Relaxed structures: MgMoO4

In MgMoO4, one Mg atom in 4 was replaced by Zr, Hf or Ir. All runs used one cell of 24 atoms, in which the atoms and the lattice relaxed.

Zr substituting for Mg in MgMoO4 (P2/c), 1 in 4, spin-polarized, relaxed in r2SCAN:
24
Lattice="-4.6662 0 -4.8833 4.8455 0 -5.0431 4.7559 -5.6715 -0.0799" pbc="T T T"
Mo 2.535 -3.827 -8.726
Mg 0.142 -1.004 -8.736
O 3.778 -5.054 -7.994
O 3.56 -2.268 -7.747
O 1.477 -3.426 -7.188
O 1.242 -0.655 -6.993
Zr 4.868 -4.562 -6.284
Mo 2.448 -1.777 -6.25
O 3.682 -0.7 -5.551
O -1.018 -0.655 -5.415
O 3.539 -3.423 -5.304
O -1.253 -3.426 -5.219
O 6.176 -2.268 -4.821
O 1.458 -2.242 -4.731
O 5.958 -5.054 -4.574
O 1.219 -5.012 -4.475
Mo 2.445 -3.892 -3.762
Mg 0.082 -1.004 -3.672
O 3.671 -5.012 -3.05
O 3.432 -2.242 -2.794
O 1.351 -3.423 -2.221
O 1.208 -0.7 -1.973
Mg 4.778 -4.653 -1.321
Mo 2.442 -1.777 -1.274

Zr substituting for Mg in MgMoO4 (P2/c), 1 in 4, spin-polarized, relaxed in PBEsol:
24
Lattice="-4.6498 0 -4.8926 4.8331 0 -5.0571 4.7415 -5.6383 -0.0822" pbc="T T T"
Mg 0.144 -1.014 -8.76
Mo 2.531 -3.791 -8.747
O 3.773 -5.009 -8.021
O 3.544 -2.263 -7.785
O 1.492 -3.403 -7.182
O 1.229 -0.636 -7.005
Zr 4.856 -4.562 -6.301
Mo 2.436 -1.785 -6.262
O 3.686 -0.694 -5.577
O -1 -0.636 -5.432
O -1.263 -3.403 -5.255
O 3.521 -3.406 -5.308
O 6.168 -2.263 -4.817
O 1.449 -2.232 -4.721
O 5.94 -5.009 -4.581
O 1.232 -4.963 -4.493
Mo 2.439 -3.853 -3.772
Mg 0.085 -1.014 -3.677
O 3.647 -4.963 -3.052
O 3.43 -2.232 -2.823
O 1.358 -3.406 -2.237
O 1.193 -0.694 -1.968
Mg 4.764 -4.642 -1.326
Mo 2.443 -1.785 -1.283

Zr substituting for Mg in MgMoO4 (P2/c), 1 in 4, spin-polarized, relaxed in HSE06:
24
Lattice="-4.674 0 -4.8745 4.8182 0 -5.0002 4.7461 -5.7025 -0.0629" pbc="T T T"
Mo 2.499 -3.847 -8.672
Mg 0.108 -0.983 -8.678
O 3.734 -5.087 -7.907
O 3.535 -2.265 -7.677
O 1.453 -3.447 -7.174
O 1.243 -0.697 -6.951
Zr 4.836 -4.6 -6.235
Mo 2.449 -1.783 -6.213
O 3.638 -0.716 -5.499
O -1.062 -0.697 -5.392
O 3.518 -3.445 -5.289
O -1.272 -3.447 -5.169
O 6.138 -2.265 -4.793
O 1.462 -2.26 -4.722
O 5.938 -5.087 -4.562
O 1.193 -5.032 -4.442
Mo 2.427 -3.915 -3.734
Mg 0.073 -0.983 -3.665
O 3.661 -5.032 -3.026
O 3.392 -2.26 -2.747
O 1.336 -3.445 -2.18
O 1.217 -0.716 -1.969
Mg 4.764 -4.636 -1.297
Mo 2.406 -1.783 -1.256

Hf substituting for Mg in MgMoO4 (P2/c), 1 in 4, spin-polarized, relaxed in r2SCAN:
24
Lattice="-4.6673 0 -4.9038 4.8017 0 -5.0212 4.7345 -5.6829 -0.0587" pbc="T T T"
Mo 2.485 -3.827 -8.714
Mg 0.096 -0.996 -8.724
O 3.724 -5.058 -7.961
O 3.512 -2.254 -7.744
O 1.432 -3.432 -7.188
O 1.207 -0.667 -6.98
Hf 4.818 -4.632 -6.262
Mo 2.435 -1.782 -6.24
O 3.648 -0.695 -5.529
O -1.039 -0.667 -5.426
O 3.507 -3.444 -5.321
O -1.264 -3.432 -5.218
O 6.125 -2.254 -4.78
O 1.44 -2.25 -4.717
O 5.913 -5.058 -4.563
O 1.196 -5.014 -4.464
Mo 2.418 -3.89 -3.751
Mg 0.072 -0.996 -3.682
O 3.64 -5.014 -3.039
O 3.395 -2.25 -2.785
O 1.328 -3.444 -2.182
O 1.187 -0.695 -1.973
Mg 4.751 -4.661 -1.299
Mo 2.401 -1.782 -1.262

Hf substituting for Mg in MgMoO4 (P2/c), 1 in 4, spin-polarized, relaxed in PBEsol:
24
Lattice="-4.6515 0 -4.9133 4.7972 0 -5.0421 4.7244 -5.6466 -0.0644" pbc="T T T"
Mg 0.107 -1.007 -8.759
Mo 2.49 -3.787 -8.743
O 3.727 -5.004 -8.002
O 3.5 -2.251 -7.794
O 1.458 -3.408 -7.18
O 1.2 -0.645 -7
Hf 4.815 -4.624 -6.287
Mo 2.423 -1.794 -6.257
O 3.658 -0.694 -5.563
O -1.018 -0.645 -5.444
O -1.276 -3.408 -5.264
O 3.498 -3.423 -5.324
O 6.131 -2.251 -4.779
O 1.435 -2.237 -4.712
O 5.903 -5.004 -4.571
O 1.209 -4.96 -4.487
Mo 2.417 -3.852 -3.765
Mg 0.075 -1.007 -3.686
O 3.625 -4.96 -3.043
O 3.398 -2.237 -2.819
O 1.336 -3.423 -2.207
O 1.175 -0.694 -1.968
Mg 4.743 -4.65 -1.309
Mo 2.411 -1.794 -1.274

Hf substituting for Mg in MgMoO4 (P2/c), 1 in 4, spin-polarized, relaxed in HSE06:
24
Lattice="-4.6737 0 -4.8878 4.7919 0 -4.9892 4.7328 -5.7053 -0.0507" pbc="T T T"
Mo 2.47 -3.846 -8.668
Mg 0.084 -0.979 -8.678
O 3.702 -5.084 -7.899
O 3.502 -2.255 -7.68
O 1.427 -3.446 -7.17
O 1.218 -0.697 -6.942
Hf 4.807 -4.645 -6.224
Mo 2.435 -1.787 -6.208
O 3.617 -0.715 -5.492
O -1.07 -0.697 -5.404
O 3.501 -3.453 -5.299
O -1.28 -3.446 -5.176
O 6.112 -2.255 -4.768
O 1.448 -2.262 -4.714
O 5.911 -5.084 -4.548
O 1.181 -5.032 -4.437
Mo 2.411 -3.911 -3.729
Mg 0.064 -0.979 -3.668
O 3.641 -5.032 -3.022
O 3.373 -2.262 -2.745
O 1.32 -3.453 -2.16
O 1.205 -0.715 -1.967
Mg 4.748 -4.641 -1.285
Mo 2.387 -1.787 -1.25

Ir substituting for Mg in MgMoO4 (P2/c), 1 in 4, spin-polarized, relaxed in r2SCAN:
24
Lattice="-4.6465 0 -4.9333 4.656 0 -4.9335 4.6512 -5.6705 -0.0001" pbc="T T T"
Mo 2.334 -3.834 -8.634
Mg -0.014 -0.984 -8.641
O 3.554 -4.975 -7.853
O 3.349 -2.226 -7.721
O 1.313 -3.42 -7.097
O 1.139 -0.655 -6.936
Ir 4.657 -4.843 -6.167
Mo 2.366 -1.798 -6.17
O -1.127 -0.655 -5.398
O 3.541 -0.679 -5.431
O 3.389 -3.474 -5.284
O -1.301 -3.42 -5.237
O 1.354 -2.235 -4.635
O 5.966 -2.226 -4.613
O 5.761 -4.975 -4.481
O 1.132 -4.963 -4.44
Mo 2.329 -3.884 -3.7
Mg 0.026 -0.984 -3.693
O 3.526 -4.963 -2.96
O 3.304 -2.235 -2.765
O 1.27 -3.474 -2.117
O 1.117 -0.679 -1.969
Mg 4.652 -4.665 -1.233
Mo 2.292 -1.798 -1.23

Ir substituting for Mg in MgMoO4 (P2/c), 1 in 4, spin-polarized, relaxed in PBEsol:
24
Lattice="-4.6344 0 -4.9298 4.6536 0 -4.939 4.644 -5.6513 -0.0046" pbc="T T T"
Mo 2.339 -3.812 -8.638
Mg -0.001 -0.977 -8.638
O 3.553 -4.942 -7.836
O 3.349 -2.223 -7.737
O 1.317 -3.404 -7.099
O 1.148 -0.649 -6.921
Ir 4.656 -4.828 -6.173
Mo 2.373 -1.808 -6.175
O 3.546 -0.681 -5.435
O -1.124 -0.649 -5.415
O 3.391 -3.474 -5.303
O -1.293 -3.404 -5.237
O 1.362 -2.23 -4.634
O 5.963 -2.223 -4.608
O 5.759 -4.942 -4.509
O 1.123 -4.945 -4.431
Mo 2.329 -3.856 -3.703
Mg 0.025 -0.977 -3.698
O 3.535 -4.945 -2.975
O 3.296 -2.23 -2.772
O 1.267 -3.474 -2.103
O 1.112 -0.681 -1.971
Mg 4.646 -4.654 -1.238
Mo 2.286 -1.808 -1.231
